Relaxed point defects in PSbGa2 (I-42d)

Each is one defect in a periodic cell, named by the atoms that it adds and removes. Nearby atoms may have rearranged, and its site needn't be the most stable one. Unless it was free, the lattice is the bulk crystal's, which may come from another functional.

One interstitial H atom (Ga24HP12Sb12, charge +1), loosely relaxed in r2SCAN:
49
Lattice="2.8976 -8.6927 -5.7467 2.8976 8.6927 -5.7467 8.6927 -2.8976 5.7467" pbc="T T T"
P 5.783 -2.902 -8.603
Sb 8.689 -0.002 -8.612
P 5.77 2.953 -8.578
Ga 4.343 -4.15 -7.178
Ga 7.252 -1.678 -7.183
Ga 4.338 1.679 -7.173
Sb 5.828 0.018 -5.784
Sb 11.58 -0.008 -5.759
Sb 5.783 -5.813 -5.742
P 8.684 -2.902 -5.738
Sb 5.84 5.757 -5.713
P 14.278 -2.752 -5.52
Ga 4.199 -1.464 -4.381
Ga 7.461 -4.364 -4.308
Ga 9.908 -1.441 -4.303
Ga 7.453 1.465 -4.304
Ga 4.095 4.349 -4.302
Ga 4.13 -7.169 -4.207
Ga 13.15 -4.376 -4.201
P 2.992 0.035 -2.972
Sb 11.525 2.862 -2.953
P 8.689 -5.812 -2.876
Sb 5.807 -2.903 -2.884
P 8.685 0.015 -2.877
Sb 5.786 2.915 -2.872
P 8.661 5.803 -2.885
Sb 11.53 -2.878 -2.813
Ga 1.799 -1.577 -1.841
Ga 10.101 -10.333 -1.479
Ga 7.243 -1.227 -1.454
Ga 7.242 -7.03 -1.434
Ga 4.38 -4.566 -1.429
Ga 10.108 -4.584 -1.413
Ga 4.359 1.239 -1.419
Ga 10.128 1.226 -1.416
Ga 7.228 4.579 -1.43
H 0.806 -0.587 -0.428
P 5.802 -5.802 -0.002
P 11.593 -5.802 -0.017
Sb 8.675 -2.897 -0.013
P 5.81 0.002 -0.013
P 11.583 0.007 -0.002
Sb 8.681 2.904 -0.005
Ga 10.365 -7.261 1.398
Ga 6.989 -4.301 1.406
Ga 10.34 -1.453 1.403
Ga 4.569 -1.404 1.43
Ga 7.032 1.444 1.438
Sb 8.704 -0.014 2.866

One interstitial H atom (Ga24HP12Sb12, charge -1), loosely relaxed in r2SCAN:
49
Lattice="2.8976 -8.6927 -5.7467 2.8976 8.6927 -5.7467 8.6927 -2.8976 5.7467" pbc="T T T"
P 5.786 -2.898 -8.634
Ga 4.342 -4.143 -7.185
Ga 7.226 -1.656 -7.192
Ga 4.355 1.682 -7.209
P 8.672 -2.899 -5.775
Sb 5.76 -0.009 -5.771
Sb 5.793 5.785 -5.757
Sb 5.818 -5.779 -5.748
P 2.912 -2.908 -5.74
P 2.927 2.849 -5.724
Ga 9.938 -1.455 -4.381
Ga 7.445 1.444 -4.374
Ga 4.141 -7.226 -4.327
Ga 7.431 -4.297 -4.267
Ga 13.257 -4.317 -4.31
Ga 4.157 -1.487 -4.268
Ga 4.134 4.335 -4.307
P 8.702 -0.005 -3.011
Sb 5.793 -8.692 -2.882
P 2.915 -5.777 -2.888
P 8.676 -5.771 -2.857
Sb 11.58 -2.881 -2.885
Sb 5.808 2.881 -2.884
Sb 5.877 -2.795 -2.776
P 2.909 -0.028 -2.848
Sb 11.525 2.79 -2.757
Ga 10.162 -10.346 -1.458
Ga 4.384 -4.525 -1.478
Ga 1.423 -1.268 -1.461
Ga 7.226 4.592 -1.466
Ga 7.238 -7.025 -1.435
Ga 10.164 -4.58 -1.43
Ga 4.35 1.227 -1.428
Ga 7.509 -1.03 -1.212
Ga 9.884 1.016 -1.21
H 8.693 -0.009 -0.313
Sb 8.719 -8.688 -0.029
P 5.789 -5.789 -0.018
Sb 8.725 -2.989 0.048
P 0.013 0.008 -0.014
P 5.779 0.034 0.034
Sb 8.646 2.976 0.02
Ga 4.559 -1.453 1.429
Ga 10.386 -1.502 1.446
Ga 10.331 -7.211 1.465
Ga 7.049 -4.418 1.493
Ga 7.005 1.492 1.458
Sb 8.708 0.002 2.833
P 5.805 -2.895 2.856

One interstitial H atom (Ga24HP12Sb12, atomic moments summing to 0.5 μB), loosely relaxed in r2SCAN:
49
Lattice="2.8976 -8.6927 -5.7467 2.8976 8.6927 -5.7467 8.6927 -2.8976 5.7467" pbc="T T T"
P 5.788 -2.909 -8.613
P 5.779 2.958 -8.564
Ga 4.344 -4.16 -7.186
Ga 7.284 -1.678 -7.219
Ga 4.346 1.673 -7.174
Sb 5.777 -5.837 -5.755
Sb 5.856 0 -5.81
P 8.687 -2.912 -5.745
P 2.898 2.901 -5.749
P 14.149 -2.674 -5.45
Ga 4.219 -1.48 -4.406
Ga 7.454 -4.378 -4.318
Ga 9.917 -1.45 -4.307
Ga 7.46 1.451 -4.31
Ga 4.12 4.356 -4.314
Ga 4.087 -7.171 -4.22
Ga 13.135 -4.372 -4.189
P 3.035 0.005 -3.02
Sb 5.801 -8.689 -2.908
P 8.692 -5.822 -2.883
Sb 5.808 -2.92 -2.882
P 8.697 0.008 -2.877
Sb 5.794 2.909 -2.876
P 8.665 5.797 -2.882
Sb 11.516 -2.892 -2.792
Ga 1.733 -1.384 -1.685
Ga 7.252 -1.24 -1.455
Ga 4.359 1.221 -1.454
Ga 10.064 -10.33 -1.449
Ga 7.232 -7.029 -1.438
Ga 4.379 -4.578 -1.397
Ga 10.094 -4.588 -1.399
Ga 10.153 1.238 -1.435
Ga 7.238 4.569 -1.429
H 0.765 -0.469 -0.541
Sb 8.665 -8.68 -0.015
P 5.815 -5.808 0.005
P 11.59 -5.819 -0.019
Sb 2.942 -2.938 -0.006
Sb 8.664 -2.909 0.013
P 5.81 -0.007 -0.024
Sb 8.688 2.893 -0.003
Ga 10.351 -7.257 1.42
Ga 10.367 -1.468 1.407
Ga 4.567 -1.436 1.407
Ga 7.04 1.424 1.436
Ga 7.012 -4.344 1.454
Sb 8.698 -5.806 2.844
Sb 8.707 -0.043 2.872
